Relaxed point defects in SrNb2O6 (Pbcn)

Each is one defect in a periodic cell, named by the atoms that it adds and removes. Nearby atoms may have rearranged, and its site needn't be the most stable one. Unless it was free, the lattice is the bulk crystal's, which may come from another functional.

O in place of one Nb atom (Nb31O97Sr16, charge -1, atomic moments summing to 1.7 μB), loosely relaxed in r2SCAN:
144
Lattice="0 -11.8508 0 0 -5.9254 10.5912 -15.4361 0 0" pbc="T T T"
O -6.12 -11.504 0.136
O -1.572 -8.539 0.128
O -6.131 -5.58 0.131
O -1.56 -2.608 0.13
O -13.912 -6.424 0.446
O -9.102 -9.463 0.544
O -9.166 -3.553 0.584
O -14.021 -0.558 0.618
O -3.743 -9.736 0.685
O -3.965 -6.777 0.682
O -3.731 -3.812 0.69
O -3.931 -0.842 0.686
Nb -10.367 -10.673 1.027
Nb -10.327 -4.856 1.046
Nb -12.863 -1.884 1.024
Nb -12.917 -7.827 1.102
Sr -7.741 -7.511 1.34
Sr -15.405 -4.581 1.316
Sr -7.731 -1.559 1.327
Sr -15.353 -10.403 1.364
Nb -5.121 -10.751 1.629
Nb -2.588 -7.804 1.619
Nb -5.12 -4.832 1.62
Nb -2.545 -1.852 1.625
O -11.725 -9.615 1.663
O -11.497 -12.705 1.95
O -11.503 -6.743 2.023
O -11.716 -3.797 1.952
O -1.371 -12.425 2.118
O -6.278 -9.465 2.113
O -1.444 -6.502 2.096
O -6.279 -3.541 2.093
O -14.116 -8.415 2.336
O -9.34 -11.508 2.506
O -9.307 -5.587 2.525
O -13.88 -2.607 2.518
O -6.132 -12.198 2.778
O -1.6 -9.25 2.777
O -6.133 -6.267 2.78
O -1.555 -3.308 2.779
O -9.184 -8.326 3.2
O -14.025 -5.337 3.222
O -9.117 -2.369 3.217
O -3.96 -11.011 3.334
O -3.752 -8.039 3.334
O -3.961 -5.073 3.332
O -3.727 -2.104 3.329
Nb -10.337 -12.941 3.613
O -14.056 -10.944 3.555
Nb -10.367 -7.05 3.678
Nb -12.845 -4.055 3.682
Sr -15.434 -13.261 4.014
Sr -7.768 -10.277 3.964
Sr -0.01 -7.308 3.965
Sr -7.728 -4.357 3.966
O -13.274 -10.115 4.17
Nb -5.117 -12.945 4.266
Nb -2.588 -9.991 4.276
Nb -5.128 -7.023 4.272
Nb -2.58 -4.055 4.264
O -11.683 -14.01 4.583
O -11.488 -5.078 4.625
O -6.275 -14.235 4.746
O -11.159 -11.236 4.719
O -6.294 -8.305 4.747
O -1.43 -5.347 4.749
O -1.444 -11.294 4.759
O -11.64 -8.001 4.76
O -9.271 -12.176 5.139
O -13.994 -9.286 5.072
O -13.868 -3.289 5.15
O -9.306 -6.251 5.15
O -1.57 -14.475 5.429
O -6.135 -11.503 5.423
O -1.57 -8.557 5.434
O -6.13 -5.577 5.432
O -13.966 -12.415 5.822
O -14.027 -6.579 5.848
O -9.135 -3.536 5.846
O -9.086 -9.461 5.899
O -3.957 -12.709 5.981
O -3.751 -9.736 5.981
O -3.958 -6.776 5.98
O -3.739 -3.813 5.981
Nb -12.798 -13.704 6.308
Nb -10.294 -4.83 6.314
Nb -10.267 -10.718 6.433
Nb -12.776 -7.781 6.352
Sr -7.723 -13.431 6.626
Sr -7.736 -7.488 6.628
Sr -15.404 -4.547 6.61
Sr -0.04 -10.508 6.656
Nb -2.589 -13.737 6.926
Nb -5.132 -10.755 6.918
Nb -2.579 -7.795 6.919
Nb -5.115 -4.837 6.923
O -11.678 -15.634 7.223
O -11.442 -12.677 7.273
O -11.689 -9.692 7.26
O -11.522 -6.71 7.319
O -6.273 -15.396 7.401
O -1.419 -12.458 7.409
O -6.284 -9.465 7.408
O -1.421 -6.504 7.399
O -13.851 -14.461 7.757
O -9.229 -11.534 7.833
O -13.888 -8.61 7.761
O -9.291 -5.603 7.794
O -1.571 -15.183 8.072
O -6.125 -12.199 8.073
O -1.573 -9.226 8.082
O -6.123 -6.272 8.081
O -9.139 -14.253 8.489
O -13.993 -11.29 8.452
O -9.175 -8.317 8.502
O -13.991 -5.342 8.481
O -3.744 -13.976 8.63
O -3.954 -10.999 8.624
O -3.741 -8.041 8.629
O -3.943 -5.087 8.634
Nb -12.83 -15.886 8.955
Nb -10.321 -12.985 8.996
Nb -12.867 -9.994 8.977
Nb -10.306 -6.999 9.016
Sr -7.732 -16.212 9.277
Sr -15.382 -13.248 9.285
Sr -7.723 -10.259 9.297
Sr -15.402 -7.297 9.26
Nb -2.558 -15.922 9.578
Nb -5.122 -12.952 9.568
Nb -2.585 -9.981 9.571
Nb -5.108 -7.015 9.575
O -11.444 -16.939 9.84
O -11.703 -13.984 9.827
O -11.446 -10.974 9.875
O -11.72 -8.033 9.904
O -6.284 -14.235 10.048
O -1.418 -11.271 10.03
O -1.391 -17.194 10.078
O -6.272 -8.301 10.055
O -13.896 -15.14 10.384
O -13.896 -9.216 10.438
O -9.281 -6.275 10.447
O -9.318 -12.207 10.485

O in place of one Nb atom (Nb31O97Sr16, charge -3), loosely relaxed in r2SCAN:
144
Lattice="0 -11.8508 0 0 -5.9254 10.5912 -15.4361 0 0" pbc="T T T"
O -6.121 -11.523 0.113
O -1.598 -8.492 0.097
O -6.137 -5.56 0.12
O -1.563 -2.613 0.107
O -13.902 -6.417 0.405
O -9.073 -9.487 0.551
O -9.149 -3.555 0.563
O -13.98 -0.556 0.637
O -3.756 -9.743 0.678
O -3.981 -6.771 0.7
O -3.735 -3.817 0.675
O -3.939 -0.859 0.679
Nb -10.355 -10.696 1.013
Nb -10.318 -4.853 1.033
Nb -12.888 -7.812 1.076
Nb -12.802 -1.872 1.056
Sr -7.743 -7.509 1.332
Sr -15.362 -4.573 1.298
Sr -7.786 -1.578 1.349
Sr -15.255 -10.403 1.471
Nb -5.139 -10.762 1.612
O -11.713 -9.594 1.565
Nb -2.578 -7.802 1.622
Nb -5.123 -4.824 1.612
Nb -2.553 -1.871 1.617
O -11.694 -3.789 1.936
O -11.456 -12.681 1.954
O -11.468 -6.727 1.993
O -1.39 -12.442 2.107
O -6.295 -9.475 2.094
O -1.439 -6.499 2.106
O -6.275 -3.532 2.102
O -14.088 -8.378 2.318
O -9.322 -11.476 2.524
O -9.27 -5.581 2.5
O -13.857 -2.608 2.527
O -1.654 -9.274 2.747
O -6.14 -12.225 2.759
O -6.133 -6.265 2.772
O -1.566 -3.332 2.759
O -9.155 -8.315 3.186
O -13.984 -5.341 3.183
O -4.023 -10.996 3.326
O -3.775 -8.02 3.331
O -3.963 -5.064 3.333
O -9.136 -2.341 3.259
O -3.722 -2.1 3.33
Nb -10.292 -12.832 3.738
Nb -10.343 -7.038 3.668
Nb -12.813 -4.05 3.68
O -14.671 -10.835 3.832
Sr -15.41 -13.23 4.007
Sr -7.753 -10.283 3.982
Sr -15.405 -7.286 3.97
Sr -7.751 -4.327 3.966
Nb -5.121 -12.942 4.261
Nb -2.647 -9.977 4.275
Nb -5.139 -7.002 4.274
Nb -2.574 -4.054 4.264
O -13.527 -10.234 4.418
O -11.68 -14.061 4.565
O -11.444 -5.082 4.603
O -6.295 -8.296 4.749
O -6.257 -14.242 4.757
O -1.652 -11.357 4.811
O -11.333 -11.335 4.754
O -11.578 -7.951 4.773
O -1.427 -5.341 4.768
O -9.069 -12.204 5.146
O -14.032 -8.982 5.136
O -9.251 -6.229 5.12
O -13.874 -3.342 5.138
O -1.576 -14.464 5.419
O -6.1 -11.487 5.411
O -1.607 -8.54 5.396
O -6.122 -5.558 5.426
O -9.165 -9.486 5.819
O -14.019 -12.537 5.892
O -13.991 -6.472 5.882
O -9.113 -3.544 5.877
O -3.979 -12.721 5.998
O -3.788 -9.703 5.994
O -3.952 -6.771 5.99
O -3.736 -3.819 5.982
Nb -12.764 -13.762 6.282
Nb -10.34 -10.807 6.274
Nb -12.808 -7.768 6.327
Nb -10.273 -4.854 6.319
Sr -15.376 -10.517 6.472
Sr -7.772 -7.522 6.607
Sr -15.394 -4.537 6.641
Sr -7.701 -13.449 6.654
Nb -2.585 -13.725 6.923
Nb -5.138 -10.758 6.93
Nb -2.568 -7.808 6.918
Nb -5.095 -4.854 6.931
O -11.665 -15.653 7.207
O -11.453 -12.72 7.265
O -11.691 -9.724 7.263
O -11.452 -6.713 7.294
O -6.247 -15.417 7.428
O -1.42 -12.446 7.405
O -6.306 -9.476 7.411
O -1.404 -6.528 7.421
O -13.845 -14.523 7.751
O -9.275 -11.576 7.795
O -9.227 -5.613 7.777
O -13.819 -8.507 7.851
O -1.563 -9.281 8.03
O -1.588 -15.185 8.065
O -6.126 -12.196 8.083
O -6.106 -6.315 8.062
O -14.02 -11.235 8.423
O -9.116 -14.273 8.512
O -9.147 -8.314 8.497
O -13.983 -5.341 8.514
O -3.75 -13.962 8.629
O -3.951 -11.009 8.629
O -3.732 -8.065 8.63
O -3.927 -5.1 8.639
Nb -12.821 -15.874 8.968
Nb -10.288 -12.97 8.97
Nb -12.84 -9.979 8.95
Nb -10.304 -7.003 8.986
Sr -15.345 -13.234 9.242
Sr -7.727 -16.226 9.276
Sr -7.778 -10.292 9.255
Sr -15.365 -7.286 9.306
Nb -2.557 -9.99 9.546
Nb -2.548 -15.92 9.592
Nb -5.115 -12.945 9.579
Nb -5.122 -7.05 9.571
O -11.404 -16.949 9.8
O -11.705 -13.975 9.787
O -11.443 -10.988 9.892
O -11.664 -8.034 9.93
O -1.412 -11.283 10.044
O -1.365 -17.166 10.108
O -6.277 -14.233 10.051
O -6.286 -8.327 10.062
O -13.905 -15.124 10.382
O -13.851 -9.203 10.449
O -9.258 -6.258 10.43
O -9.284 -12.2 10.468

O in place of one Nb atom (Nb31O97Sr16, charge +2, atomic moments summing to 0.9 μB), loosely relaxed in r2SCAN:
144
Lattice="0 -11.8508 0 0 -5.9254 10.5912 -15.4361 0 0" pbc="T T T"
O -6.118 -11.498 0.141
O -1.575 -8.585 0.136
O -6.144 -5.605 0.13
O -1.574 -2.638 0.136
O -9.034 -9.495 0.543
O -9.146 -3.515 0.562
O -14.081 -0.564 0.601
O -3.751 -9.727 0.665
O -3.974 -6.78 0.651
O -3.747 -3.821 0.678
O -3.938 -0.842 0.676
O -14.13 -6.828 0.85
Nb -10.277 -10.715 1.007
Nb -12.672 -7.925 0.976
Nb -12.939 -1.893 0.999
Nb -10.304 -4.79 1.054
Sr -0.133 -10.492 1.228
Sr -7.719 -7.506 1.334
Sr -0.04 -4.606 1.334
Sr -7.642 -1.558 1.323
Nb -5.114 -10.745 1.626
Nb -2.631 -7.816 1.598
Nb -5.124 -4.848 1.612
Nb -2.576 -1.877 1.613
O -11.609 -9.568 1.657
O -11.513 -12.689 1.87
O -11.681 -3.75 1.998
O -1.388 -12.459 2.118
O -6.265 -9.449 2.105
O -11.559 -6.788 2.068
O -1.501 -6.5 2.08
O -6.289 -3.559 2.075
O -9.319 -11.567 2.509
O -9.359 -5.584 2.539
O -13.941 -8.904 2.639
O -13.859 -2.571 2.561
O -6.13 -12.167 2.789
O -1.56 -9.225 2.774
O -6.144 -6.277 2.777
O -1.572 -3.316 2.788
O -13.51 -10.119 2.94
O -9.197 -8.313 3.218
O -14.035 -5.308 3.238
O -9.117 -2.434 3.155
O -3.925 -11.024 3.323
O -3.756 -8.078 3.315
O -3.976 -5.1 3.319
O -3.755 -2.134 3.314
Nb -10.404 -13.074 3.442
Nb -10.356 -7.041 3.738
Nb -12.844 -4.049 3.709
Sr -7.73 -10.247 3.933
Sr -0.067 -7.263 3.915
Sr -0.056 -13.314 4.039
Sr -7.7 -4.381 3.958
Nb -5.115 -12.948 4.257
Nb -2.555 -9.997 4.259
Nb -5.128 -7.044 4.255
Nb -2.616 -4.072 4.256
O -13.447 -10.268 4.525
O -11.659 -13.954 4.618
O -6.299 -14.225 4.715
O -10.795 -11.305 4.742
O -1.34 -11.259 4.72
O -6.297 -8.318 4.741
O -1.45 -5.358 4.734
O -11.488 -5.065 4.66
O -11.645 -8.006 4.832
O -9.526 -12.078 5.089
O -14.007 -9.234 5.061
O -9.302 -6.245 5.179
O -13.824 -3.28 5.204
O -1.588 -14.5 5.438
O -6.178 -11.52 5.426
O -1.552 -8.557 5.423
O -6.15 -5.602 5.42
O -13.969 -12.428 5.837
O -14.058 -6.58 5.816
O -9.124 -3.5 5.831
O -9.047 -9.442 5.912
O -3.962 -12.693 5.96
O -3.734 -9.749 5.953
O -3.973 -6.779 5.954
O -3.764 -3.806 5.961
Nb -10.273 -4.789 6.333
Nb -12.8 -13.699 6.369
Nb -12.774 -7.689 6.414
Sr -7.689 -13.426 6.601
Nb -10.246 -10.597 6.564
Sr -7.693 -7.471 6.635
Sr -0.019 -4.553 6.594
Sr -0.077 -10.528 6.728
Nb -2.607 -13.736 6.919
Nb -5.131 -10.754 6.89
Nb -2.599 -7.799 6.891
Nb -5.145 -4.829 6.89
O -11.653 -15.588 7.253
O -11.423 -12.595 7.275
O -11.694 -9.613 7.298
O -6.299 -15.376 7.353
O -1.424 -12.47 7.407
O -6.267 -9.454 7.387
O -11.551 -6.61 7.367
O -1.445 -6.504 7.362
O -13.827 -14.454 7.834
O -13.894 -8.613 7.765
O -9.293 -5.591 7.812
O -9.178 -11.487 7.876
O -1.571 -15.167 8.07
O -6.145 -12.188 8.06
O -1.591 -9.218 8.084
O -6.143 -6.243 8.081
O -14 -5.4 8.439
O -9.145 -14.219 8.491
O -9.223 -8.342 8.464
O -3.76 -13.993 8.613
O -13.997 -11.308 8.573
O -3.969 -11.008 8.601
O -3.748 -8.035 8.608
O -3.985 -5.081 8.601
Nb -12.845 -15.966 8.934
Nb -10.264 -12.906 8.969
Nb -12.884 -9.96 9.009
Nb -10.303 -7.002 9.02
Sr -7.675 -16.21 9.248
Sr -0.051 -7.325 9.228
Sr -15.425 -13.282 9.325
Sr -7.636 -10.217 9.314
Nb -2.619 -15.908 9.529
Nb -5.142 -12.952 9.543
Nb -2.607 -9.996 9.561
Nb -5.094 -6.994 9.552
O -11.413 -16.919 9.856
O -11.738 -13.854 9.854
O -11.476 -10.947 9.925
O -11.753 -8.025 9.89
O -1.479 -17.23 9.991
O -6.298 -14.237 10.025
O -1.426 -11.282 10.007
O -6.258 -8.282 10.034
O -13.805 -15.279 10.468
O -9.327 -12.188 10.498
O -13.929 -9.24 10.482
O -9.262 -6.302 10.457

O in place of one Nb atom (Nb31O97Sr16, charge +4, atomic moments summing to 0.8 μB), loosely relaxed in r2SCAN:
144
Lattice="0 -11.8508 0 0 -5.9254 10.5912 -15.4361 0 0" pbc="T T T"
O -1.566 -8.601 0.143
O -6.152 -5.617 0.145
O -6.135 -11.497 0.15
O -1.588 -2.621 0.153
O -9.144 -3.507 0.544
O -9.213 -9.5 0.6
O -14.108 -6.525 0.594
O -14.063 -0.548 0.63
O -3.752 -9.712 0.669
O -3.964 -6.771 0.651
O -3.759 -3.806 0.691
O -3.953 -0.821 0.678
Nb -12.756 -7.667 0.821
Nb -10.182 -10.958 0.96
Nb -12.946 -1.898 1.016
Nb -10.306 -4.766 1.052
Sr -0.147 -10.493 1.234
Sr -0.1 -4.527 1.324
Sr -7.729 -7.504 1.352
Sr -7.58 -1.606 1.358
Nb -5.121 -10.734 1.624
Nb -2.621 -7.81 1.591
Nb -5.118 -4.863 1.617
Nb -2.598 -1.855 1.622
O -11.511 -12.649 1.904
O -11.698 -9.576 1.88
O -1.459 -6.505 2.044
O -11.673 -3.721 2.023
O -1.398 -12.446 2.123
O -6.288 -9.444 2.091
O -11.611 -6.798 2.072
O -6.288 -3.583 2.092
O -9.26 -11.635 2.507
O -12.861 -9.963 2.468
O -13.699 -8.888 2.479
O -9.409 -5.592 2.555
O -13.867 -2.568 2.572
O -6.131 -12.143 2.797
O -1.511 -9.195 2.79
O -6.15 -6.288 2.785
O -1.591 -3.293 2.809
O -9.131 -2.489 3.145
O -9.257 -8.321 3.23
O -14.041 -5.326 3.201
O -3.917 -11.012 3.312
O -3.73 -8.082 3.313
O -3.973 -5.123 3.319
O -3.769 -2.134 3.317
Nb -10.41 -13.144 3.481
Nb -12.869 -4.065 3.714
Nb -10.381 -7.029 3.764
Sr -7.708 -10.247 3.943
Sr -0.104 -7.257 3.92
Sr -0.103 -13.332 4.049
Sr -7.687 -4.404 3.967
Nb -2.553 -9.988 4.248
Nb -5.116 -7.054 4.25
Nb -5.126 -12.946 4.256
Nb -2.627 -4.081 4.26
O -6.315 -14.227 4.694
O -11.657 -13.988 4.655
O -10.765 -11.308 4.702
O -1.333 -11.251 4.702
O -6.283 -8.333 4.732
O -1.451 -5.367 4.724
O -11.516 -5.077 4.685
O -13.228 -10.46 4.755
O -11.709 -8.025 4.829
O -13.94 -9.489 5.031
O -9.519 -12.098 5.069
O -9.335 -6.263 5.214
O -13.827 -3.297 5.221
O -6.184 -11.523 5.435
O -1.524 -8.567 5.445
O -6.155 -5.625 5.426
O -1.599 -14.529 5.458
O -13.996 -12.44 5.835
O -14.08 -6.615 5.81
O -9.139 -3.495 5.829
O -3.717 -9.751 5.948
O -9.062 -9.441 5.908
O -3.987 -12.699 5.961
O -3.971 -6.778 5.951
O -3.781 -3.807 5.96
Nb -10.287 -4.773 6.34
Nb -12.822 -13.707 6.393
Nb -12.771 -7.673 6.437
Nb -10.254 -10.604 6.547
Sr -7.652 -13.429 6.598
Sr -7.658 -7.481 6.623
Sr -0.048 -4.557 6.61
Sr -0.174 -10.54 6.762
Nb -2.657 -13.765 6.913
Nb -5.122 -10.752 6.886
Nb -2.598 -7.793 6.893
Nb -5.153 -4.843 6.89
O -11.664 -15.59 7.305
O -11.428 -12.596 7.262
O -11.677 -9.602 7.32
O -6.305 -15.384 7.35
O -1.487 -12.475 7.381
O -6.261 -9.452 7.377
O -11.573 -6.583 7.394
O -1.45 -6.494 7.369
O -13.906 -8.637 7.726
O -9.327 -5.572 7.841
O -13.834 -14.436 7.87
O -9.177 -11.479 7.863
O -1.586 -15.165 8.084
O -6.146 -12.182 8.07
O -1.601 -9.186 8.108
O -6.166 -6.231 8.095
O -9.233 -8.35 8.435
O -9.113 -14.219 8.494
O -14.002 -11.311 8.526
O -14.009 -5.346 8.494
O -3.781 -14.008 8.622
O -3.98 -11.003 8.604
O -3.761 -8.03 8.606
O -3.991 -5.093 8.6
Nb -10.222 -12.895 8.948
Nb -12.838 -15.927 8.97
Nb -12.898 -9.982 9
Nb -10.319 -7.031 8.969
Sr -0.07 -7.322 9.236
Sr -7.656 -16.187 9.254
Sr -0.106 -13.258 9.262
Sr -7.605 -10.225 9.306
Nb -2.634 -15.92 9.536
Nb -5.153 -12.953 9.552
Nb -2.642 -9.97 9.568
Nb -5.101 -6.988 9.554
O -11.704 -13.874 9.814
O -11.718 -8.014 9.913
O -1.481 -17.232 10.003
O -11.467 -16.948 9.957
O -6.322 -14.229 10.039
O -1.447 -11.251 9.992
O -11.521 -10.972 9.967
O -6.258 -8.285 10.031
O -9.201 -6.317 10.442
O -13.778 -15.172 10.53
O -9.339 -12.182 10.505
O -13.926 -9.207 10.461

O in place of one Nb atom (Nb31O97Sr16, charge -2, atomic moments summing to 0.9 μB), loosely relaxed in r2SCAN:
144
Lattice="0 -11.8508 0 0 -5.9254 10.5912 -15.4361 0 0" pbc="T T T"
O -6.121 -11.509 0.126
O -1.577 -8.533 0.118
O -6.129 -5.566 0.122
O -1.562 -2.603 0.125
O -13.906 -6.407 0.428
O -9.095 -9.476 0.557
O -9.153 -3.554 0.579
O -14.006 -0.549 0.621
O -3.744 -9.744 0.684
O -3.963 -6.775 0.688
O -3.734 -3.811 0.692
O -3.942 -0.855 0.683
Nb -10.378 -10.676 1.037
Nb -10.322 -4.85 1.045
Nb -12.818 -1.853 1.046
Nb -12.902 -7.808 1.076
Sr -15.337 -10.396 1.343
Sr -7.746 -7.512 1.335
Sr -15.364 -4.561 1.307
Sr -7.783 -1.571 1.368
Nb -5.125 -10.761 1.623
O -11.732 -9.6 1.644
Nb -2.577 -7.802 1.62
Nb -5.129 -4.826 1.619
Nb -2.552 -1.854 1.622
O -11.708 -3.792 1.944
O -11.486 -12.669 1.968
O -11.489 -6.734 2.008
O -1.385 -12.42 2.112
O -6.274 -9.469 2.107
O -1.435 -6.5 2.097
O -6.28 -3.535 2.105
O -14.121 -8.387 2.305
O -9.35 -11.462 2.543
O -9.291 -5.587 2.519
O -13.868 -2.601 2.513
O -6.126 -12.209 2.773
O -1.603 -9.254 2.773
O -6.129 -6.268 2.771
O -1.558 -3.314 2.772
O -9.168 -8.314 3.191
O -14.007 -5.324 3.222
O -3.969 -11.002 3.333
O -3.751 -8.029 3.333
O -3.961 -5.068 3.331
O -9.163 -2.336 3.263
O -3.721 -2.102 3.332
O -14.225 -10.917 3.584
Nb -10.307 -12.828 3.748
Nb -10.357 -7.044 3.671
Nb -12.823 -4.035 3.687
Sr -15.433 -13.263 3.999
Sr -7.746 -10.278 3.985
Sr -15.415 -7.299 3.973
Sr -7.757 -4.326 3.966
O -13.361 -10.071 4.082
Nb -5.113 -12.945 4.269
Nb -2.597 -9.984 4.277
Nb -5.129 -7.011 4.271
Nb -2.577 -4.057 4.264
O -11.689 -14.048 4.589
O -11.47 -5.081 4.618
O -6.285 -8.302 4.749
O -11.639 -7.99 4.741
O -6.257 -14.24 4.758
O -11.382 -11.334 4.804
O -1.486 -11.305 4.774
O -1.429 -5.35 4.754
O -13.979 -9.282 5.091
O -9.29 -6.247 5.14
O -13.889 -3.296 5.138
O -9.097 -12.193 5.154
O -1.573 -14.476 5.427
O -6.092 -11.49 5.417
O -1.574 -8.548 5.431
O -6.13 -5.568 5.42
O -14.024 -12.437 5.829
O -9.171 -9.476 5.818
O -14.002 -6.59 5.865
O -9.117 -3.542 5.872
O -3.953 -12.72 5.99
O -3.75 -9.726 5.99
O -3.958 -6.776 5.983
O -3.74 -3.823 5.982
Nb -12.804 -13.692 6.277
Nb -10.332 -10.802 6.292
Nb -10.287 -4.834 6.315
Nb -12.745 -7.803 6.36
Sr -0.025 -10.512 6.647
Sr -7.77 -7.523 6.608
Sr -15.383 -4.557 6.616
Sr -7.707 -13.441 6.655
Nb -2.588 -13.746 6.929
Nb -5.125 -10.752 6.929
Nb -2.579 -7.798 6.925
Nb -5.115 -4.852 6.924
O -11.67 -15.646 7.218
O -11.473 -12.706 7.289
O -11.675 -9.693 7.284
O -11.496 -6.716 7.316
O -6.263 -15.412 7.42
O -1.427 -12.462 7.419
O -6.291 -9.471 7.409
O -1.42 -6.51 7.41
O -13.848 -14.479 7.739
O -9.279 -11.569 7.807
O -13.891 -8.608 7.754
O -9.27 -5.609 7.789
O -1.576 -15.196 8.068
O -6.113 -12.197 8.078
O -1.58 -9.235 8.078
O -6.127 -6.3 8.067
O -13.989 -11.285 8.448
O -9.127 -14.268 8.51
O -9.145 -8.305 8.509
O -13.981 -5.335 8.494
O -3.746 -13.98 8.635
O -3.946 -11.004 8.632
O -3.752 -8.051 8.631
O -3.947 -5.097 8.635
Nb -12.817 -15.869 8.949
Nb -10.294 -12.969 8.982
Nb -12.839 -9.996 8.96
Nb -10.287 -6.996 9.018
Sr -7.741 -16.219 9.283
Sr -15.363 -13.245 9.267
Sr -7.773 -10.285 9.263
Sr -15.368 -7.303 9.27
Nb -2.565 -15.929 9.577
Nb -5.116 -12.95 9.576
Nb -2.578 -9.983 9.578
Nb -5.135 -7.036 9.575
O -11.428 -16.932 9.83
O -11.703 -13.974 9.815
O -11.442 -10.984 9.898
O -11.686 -8.022 9.919
O -6.281 -14.232 10.05
O -1.412 -11.27 10.04
O -1.396 -17.199 10.075
O -6.297 -8.314 10.069
O -13.902 -15.119 10.368
O -13.865 -9.197 10.422
O -9.294 -12.198 10.482
O -9.269 -6.266 10.458

Sr in place of one O atom (Nb32O95Sr17, charge +2), loosely relaxed in r2SCAN:
144
Lattice="0 -11.8508 0 0 -5.9254 10.5912 -15.4361 0 0" pbc="T T T"
O -6.122 -11.547 0.131
O -6.168 -5.595 0.121
O -1.579 -8.582 0.156
O -1.57 -2.695 0.156
O -9.14 -3.485 0.474
O -9.145 -9.489 0.584
O -3.769 -9.732 0.687
O -3.987 -6.784 0.671
O -14.052 -6.577 0.655
O -3.75 -3.837 0.687
O -3.938 -0.873 0.668
O -13.897 -0.546 0.828
Nb -12.766 -2.004 0.942
Nb -10.268 -10.822 0.996
Nb -12.789 -7.805 1.016
Nb -10.298 -4.776 0.982
Sr -0.083 -10.385 1.214
Sr -7.753 -7.491 1.323
Sr -0.078 -4.581 1.312
Sr -7.647 -1.616 1.291
Nb -5.138 -10.78 1.626
Nb -2.623 -7.805 1.617
Nb -5.136 -4.869 1.606
Nb -2.607 -1.914 1.612
O -11.374 -6.59 1.682
O -11.718 -9.869 1.923
O -11.738 -3.721 1.898
O -11.424 -12.761 1.992
O -1.365 -12.519 2.081
O -6.306 -9.49 2.081
O -1.466 -6.516 2.106
O -6.273 -3.574 2.113
O -9.239 -11.584 2.504
O -9.269 -5.516 2.457
O -13.788 -8.667 2.573
O -13.822 -2.446 2.643
O -6.126 -12.206 2.783
O -1.541 -9.228 2.771
O -6.146 -6.317 2.77
O -1.609 -3.375 2.836
O -9.282 -8.267 3.2
O -14.035 -5.306 3.171
O -9.049 -2.479 3.181
O -3.917 -11.035 3.308
O -3.739 -8.114 3.328
O -3.988 -5.172 3.316
O -3.738 -2.145 3.332
Sr -13.236 -11.945 3.397
Nb -10.416 -6.898 3.524
Nb -10.142 -13.007 3.66
Nb -12.895 -4.008 3.667
Nb -12.242 -9.113 3.751
Sr -7.715 -10.273 3.967
Sr -0.009 -7.322 3.961
Sr -7.686 -4.404 3.998
Sr -0.333 -13.487 4.103
Nb -2.555 -10.007 4.241
Nb -5.121 -12.977 4.268
Nb -5.127 -7.076 4.251
Nb -2.651 -4.177 4.297
O -11.743 -13.789 4.543
O -11.408 -10.783 4.519
O -11.48 -5.017 4.526
O -1.297 -11.266 4.644
O -6.284 -14.258 4.746
O -6.293 -8.362 4.719
O -1.471 -5.442 4.782
O -11.487 -7.841 5.041
O -9.325 -6.183 5.136
O -9.303 -12.194 5.175
O -13.712 -9.103 5.164
O -13.856 -3.338 5.207
O -6.13 -11.527 5.412
O -1.536 -8.587 5.431
O -6.154 -5.67 5.429
O -1.653 -14.644 5.538
O -13.995 -12.456 5.641
O -9.136 -9.477 5.849
O -9.192 -3.484 5.828
O -14.079 -6.446 5.881
O -3.95 -12.736 5.964
O -3.707 -9.787 5.951
O -3.954 -6.83 5.959
O -3.832 -3.875 5.954
Nb -10.328 -10.725 6.323
Nb -10.285 -4.84 6.268
Nb -12.854 -13.746 6.364
Nb -12.95 -7.707 6.488
Sr -7.744 -7.488 6.55
Sr -7.7 -13.442 6.624
Sr -15.409 -10.449 6.587
Sr -0.058 -4.57 6.674
Nb -5.12 -10.76 6.891
Nb -2.574 -7.831 6.909
Nb -5.169 -4.892 6.916
Nb -2.634 -13.748 6.977
O -11.743 -15.617 7.188
O -11.5 -12.679 7.234
O -1.413 -12.472 7.334
O -11.72 -9.719 7.287
O -6.328 -15.444 7.377
O -6.266 -9.458 7.354
O -11.574 -6.635 7.395
O -1.424 -6.551 7.437
O -13.892 -14.426 7.819
O -9.318 -11.498 7.784
O -9.295 -5.557 7.8
O -13.942 -8.544 7.91
O -1.594 -15.165 8.135
O -6.149 -12.192 8.059
O -1.569 -9.279 8.075
O -6.166 -6.323 8.08
O -9.175 -8.297 8.417
O -9.147 -14.233 8.501
O -14.006 -11.318 8.463
O -3.974 -11.042 8.607
O -3.734 -8.085 8.617
O -14.023 -5.328 8.57
O -3.993 -5.119 8.619
O -3.775 -14.002 8.652
Nb -12.809 -15.901 8.948
Nb -10.286 -6.986 8.926
Nb -10.29 -12.927 8.961
Nb -12.86 -10.021 8.951
Sr -7.712 -10.263 9.22
Sr -7.701 -16.214 9.279
Sr -0.026 -13.25 9.296
Sr -0.042 -7.296 9.375
Nb -2.604 -10.019 9.545
Nb -5.112 -7.057 9.543
Nb -2.655 -15.927 9.57
Nb -5.17 -12.94 9.561
O -11.442 -16.917 9.903
O -11.68 -13.956 9.877
O -11.483 -10.981 9.886
O -11.692 -8.042 9.864
O -6.327 -14.232 10.03
O -1.456 -11.324 10.022
O -6.246 -8.361 10.035
O -1.48 -17.215 10.057
O -9.272 -12.137 10.405
O -9.268 -6.286 10.445
O -13.819 -15.145 10.452
O -13.876 -9.256 10.5
